Relaxed point defects in VNiPt2 (P4/mmm)

Each is one defect in a periodic cell, named by the atoms that it adds and removes. Nearby atoms may have rearranged, and its site needn't be the most stable one. Unless it was free, the lattice is the bulk crystal's, which may come from another functional.

One Ni vacancy (Ni15Pt32V16, net moment 17.9 μB), relaxed in r2SCAN:
63
Lattice="0 -7.6836 7.383 -7.6836 0 7.383 -15.3673 -15.3673 14.7661" pbc="T T T"
Ni -1.921 -1.921 3.692
Pt -3.841 -5.763 5.539
Pt -5.763 -3.841 5.539
V -7.682 -7.682 7.383
V -3.844 -7.682 7.383
Ni -5.763 -5.763 7.383
V -7.682 -3.844 7.383
V -3.844 -3.844 7.383
Pt -5.763 -7.685 9.227
Pt -1.918 -7.683 9.222
Pt -7.685 -5.763 9.227
Pt -3.841 -5.763 9.227
Pt -5.763 -3.841 9.227
Pt -7.683 -1.918 9.222
V -11.526 -11.526 11.078
Ni -9.605 -9.605 11.075
Ni -5.763 -9.605 11.075
V -7.683 -7.683 11.078
Ni -9.605 -5.763 11.075
Pt -11.538 -13.446 12.941
Pt -7.685 -13.446 12.922
Pt -13.446 -11.538 12.941
Pt -9.608 -11.526 12.928
Pt -11.526 -9.608 12.928
Pt -7.683 -9.602 12.928
Pt -13.446 -7.685 12.922
Pt -9.602 -7.683 12.928
V -15.345 -15.345 14.766
V -11.548 -15.345 14.766
Ni -9.619 -13.446 14.766
V -15.345 -11.548 14.766
V -11.548 -11.548 14.766
Ni -13.446 -9.619 14.766
Ni -9.605 -9.605 14.766
Pt -13.446 -15.354 16.592
Pt -9.608 -15.367 16.605
Pt -15.354 -13.446 16.592
Pt -11.538 -13.446 16.592
Pt -13.446 -11.538 16.592
Pt -9.608 -11.526 16.605
Pt -15.367 -9.608 16.605
Pt -11.526 -9.608 16.605
Ni -13.446 -13.446 18.439
V -15.366 -19.21 18.461
Ni -13.446 -17.288 18.458
V -19.21 -15.366 18.461
V -15.366 -15.366 18.455
V -11.526 -15.366 18.455
Ni -17.288 -13.446 18.458
V -15.366 -11.526 18.455
V -11.526 -11.526 18.455
Pt -15.354 -21.13 20.324
Pt -17.285 -19.21 20.311
Pt -19.21 -17.285 20.311
Pt -15.367 -17.291 20.311
Pt -21.13 -15.354 20.324
Pt -17.291 -15.367 20.311
Ni -17.274 -21.13 22.149
Ni -21.13 -17.274 22.149
Ni -17.288 -17.288 22.149
Pt -17.285 -19.21 23.988
Pt -19.21 -17.285 23.988
Ni -21.13 -21.13 25.86
